Relaxed structures from a DFT study of an O vacancy in a stack of amorphous Al2O3 between Mo(110) electrodes with 6.2 more O per nm²

They can include metastable forms and reference structures, such as a clean host or a free molecule. Learned potentials proposed many of the starting structures, and made any amorphous part.

A periodic cell (Al66Mo80O112), relaxed in r2SCAN:
258
Lattice="10.3305 0 0 -0.961 10.8722 0 -0.2995 -0.2662 28.168" pbc="T T T"
Mo 1.639 2.407 0.012
Mo 9.402 2.926 0.026
Mo 6.528 3.79 0.032
Mo 8.813 5.781 0.035
Mo 0.991 7.762 0.001
Mo 6.908 1.074 0.122
Mo 4.276 1.638 0.122
Mo 1.086 5.234 0.108
Mo 3.444 9.878 0.067
Mo 0.853 10.567 0.11
Mo 3.593 7.198 0.193
Mo -0.434 9.515 2.143
Mo 7.29 10.118 2.136
Mo 2.963 0.665 2.221
Mo 7.966 1.968 2.222
Mo 2.701 3.39 2.175
Mo 7.717 4.737 2.198
Mo 2.456 6.094 2.231
Mo -0.199 6.831 2.236
Mo 7.475 7.473 2.178
Mo 4.864 8.119 2.205
Mo 0.312 1.348 2.259
Mo 5.333 2.674 2.268
Mo 0.027 4.031 2.251
Mo 5.089 5.399 2.26
Mo 2.179 8.826 2.288
Mo 4.645 10.778 2.262
Mo 9.423 0.32 4.433
Mo 6.312 6.439 4.426
Mo 1.02 7.797 4.426
Mo 8.686 8.486 4.444
Mo 6.822 0.977 4.47
Mo 4.15 1.666 4.474
Mo 1.508 2.346 4.452
Mo 9.184 3.056 4.468
Mo 6.56 3.691 4.476
Mo 3.905 4.4 4.469
Mo 1.256 5.088 4.458
Mo 8.931 5.763 4.461
Mo 3.668 7.12 4.482
Mo 6.07 9.152 4.479
Mo 3.44 9.825 4.471
Mo 0.773 10.497 4.461
Mo -0.408 9.497 6.611
Mo 2.972 0.627 6.721
Mo 0.302 1.308 6.667
Mo 7.999 1.972 6.734
Mo 5.38 2.649 6.677
Mo 2.689 3.359 6.673
Mo 0.041 4.025 6.675
Mo 7.717 4.733 6.67
Mo 5.08 5.373 6.665
Mo 2.443 6.048 6.702
Mo -0.207 6.762 6.688
Mo 7.514 7.461 6.673
Mo 4.882 8.084 6.722
Mo 2.247 8.783 6.713
Mo 7.279 10.161 6.761
Mo 4.673 10.786 6.8
Mo 9.178 3.121 8.775
Mo 9.006 5.7 8.847
Mo 6.226 6.223 8.811
Mo 1.035 7.874 8.802
Mo 9.563 0.201 8.905
Mo 4.15 1.616 8.854
Mo 1.503 2.337 8.89
Mo 6.637 3.581 8.931
Mo 3.982 4.209 8.854
Mo 1.242 5.133 8.887
Mo 8.865 8.492 8.863
Mo 0.834 10.479 8.889
Mo 6.089 8.879 8.994
Mo 3.549 9.684 8.973
Mo 6.77 0.994 9.085
Mo 3.655 7.11 9.059
O 7.394 7.538 10.085
O 2.57 1.101 10.201
O 2.266 3.857 10.226
O 4.603 5.698 10.245
O 6.929 10.449 10.248
O 4.969 0.362 10.273
O -0.101 2.146 10.274
O 1.834 6.636 10.262
O 4.558 8.509 10.549
O 6.535 4.271 10.951
Al 0.286 6.708 11.352
Al 3.674 0.419 11.605
O 7.185 1.569 11.627
Al 2.716 3.304 11.811
Al 5.277 5.19 11.838
Al 7.595 7.279 11.828
Al 8.084 0.118 11.959
Al -0.094 2.206 12.041
O 8.945 6.18 11.957
O 3.974 2.112 12.149
Al 7.309 3.192 12.086
O 0.455 8.289 12.151
O 9.828 0.497 12.288
O 5.919 6.814 12.325
Al 4.613 8.178 12.407
O 8.061 8.911 12.361
O 1.271 10.545 12.414
O 9.017 3.427 12.51
Al -0.423 9.857 12.509
O 3.647 4.655 12.609
O 0.879 5.574 12.65
O 3.668 9.968 12.638
O 3.058 7.373 12.732
O 1.39 2.785 12.875
Al 2.021 8.914 12.858
O 6.04 3.886 13.311
Al 9.584 4.956 13.314
Al 2.471 5.833 13.373
O 6.561 10.557 13.628
Al 4.678 2.684 13.661
Al 7.77 9.348 14.082
Al 4.759 10.481 14.1
O 5.047 8.612 14.162
O 5.599 1.389 14.311
O 8.144 5.435 14.33
O -0.823 9.681 14.319
O 1.735 8.687 14.564
Al 1.724 3.259 14.743
O 0.064 4.133 14.781
O 3.37 2.53 14.86
Al 6.763 4.393 14.902
O 2.243 5.135 14.996
O 7.411 7.976 15.065
O 7.983 3.13 15.42
O -0.192 6.991 15.413
Al 0.163 8.762 15.492
Al 8.402 6.617 15.583
O 3.69 10.514 15.595
O 5.909 5.889 15.654
Al 5.622 7.75 15.656
Al 2.838 9.054 15.893
Al 4.68 1.516 15.971
O 5.555 3.423 16.087
Al 0.804 5.626 16.093
O 0.958 2.361 16.208
Al 9.604 3.218 16.236
O 3.903 7.736 16.35
O 1.373 9.319 16.827
Al 7.107 2.678 16.904
O 6.333 9.141 17.002
O 9.212 9.151 17.007
O 6.174 1.165 17.077
O -0.44 4.76 17.138
Al 5.576 4.984 17.23
O 8.099 6.679 17.31
O 1.713 6.441 17.429
O 3.479 1.411 17.465
O 8.765 2.166 17.568
Al 1.741 1.748 17.657
Al 7.779 8.373 17.681
O 7.12 4.267 17.807
Al 3.567 6.722 17.769
O 3.859 4.847 17.906
Al 5.696 10.534 17.89
Al 0.201 9.613 18.028
O 5.427 6.663 18.111
Al 8.683 5.28 18.488
O 1.163 0.366 18.624
O 4.19 9.939 18.572
Al 4.166 0.519 18.841
O 1.674 3.014 18.92
Al 1.135 6.863 19.069
Al 2.965 4.188 19.244
O 7.565 0.346 19.285
Al 8.478 1.966 19.305
O 2.955 7.606 19.266
O -0.526 6.434 19.47
O 7.566 8.23 19.48
O 0.331 8.63 19.468
Al 6.268 6.883 19.631
O 9.268 3.826 19.692
O 7.465 5.682 19.91
O 2.199 10.371 19.899
O 5.121 1.369 19.971
O 2.04 5.507 20.027
Al 3.4 9.115 20.145
Al 0.435 3.063 20.184
O 9.949 1.451 20.315
O 7.165 2.762 20.272
Al 9.164 7.92 20.394
Al 0.55 10.669 20.455
O 3.802 3.524 20.646
Al 6.489 0.403 20.788
O 4.918 6.645 20.75
Al 7.746 4.315 20.931
Al 5.463 2.815 21.032
Al 3.15 6.556 20.977
O 4.767 9.65 21.151
O -0.875 9.803 21.282
O 2.599 8.103 21.68
Al 9.507 0.488 21.831
O 1.96 0.765 21.824
O 1.106 3.535 21.79
O 6.111 4.395 21.861
O 6.922 10.573 21.928
O 6.048 1.539 22.201
Al 2.892 3.787 22.207
O 9.063 7.529 22.184
O 8.877 4.706 22.279
O 3.441 5.48 22.414
Al 5.313 5.915 22.422
O 8.925 2.107 22.457
Al 5.876 9.199 22.463
O 6.262 7.488 22.672
Al -0.356 3.46 22.828
Al -1.005 9.143 23.141
Al 2.977 0.861 23.205
Al 7.387 1.924 23.229
O 3.652 2.552 23.209
Al 8.919 6.132 23.285
Al 2.201 8.523 23.345
O -0.137 0.109 23.485
O 2.827 10.157 23.664
O 0.501 8.55 23.875
O 5.343 9.217 24.17
O 7.117 3.294 24.305
O 0.031 5.766 24.279
O 5.149 5.895 24.321
O 7.914 8.972 24.333
O 0.144 3.007 24.412
O 7.603 6.125 24.436
O 7.384 0.835 24.609
O 2.508 7.28 24.6
Al 6.591 7.672 24.554
Al 0.47 1.242 24.748
O 2.2 1.287 24.76
O 2.563 4.301 24.859
Al 6.453 4.785 25.048
Al 3.492 5.839 25.043
Al 4.119 10.252 24.953
Al 3.538 2.645 25.157
Al 0.689 7.241 25.208
Al 7.519 10.487 25.248
O 4.845 1.118 25.288
Al 0.824 4.433 25.356
Al 6.299 2.134 25.479
O 5.117 3.554 25.692
O 9.896 0.411 26
O 1.187 5.947 26.454
O 6.58 7.71 26.451
O -0.369 8.055 26.464
O 4.124 9.423 26.498
O 7.023 4.958 26.807
O 4.06 5.856 26.76
O 7.289 2.279 26.948
O 0.359 3.454 26.855
O 6.758 10.38 26.913
O 2.985 2.609 26.958
Mo 8.378 7.885 27.881
Mo 5.876 6.326 27.967
Mo 5.674 8.895 27.981
Mo 9.38 0.226 28.082
Mo 3.821 4.203 28.157
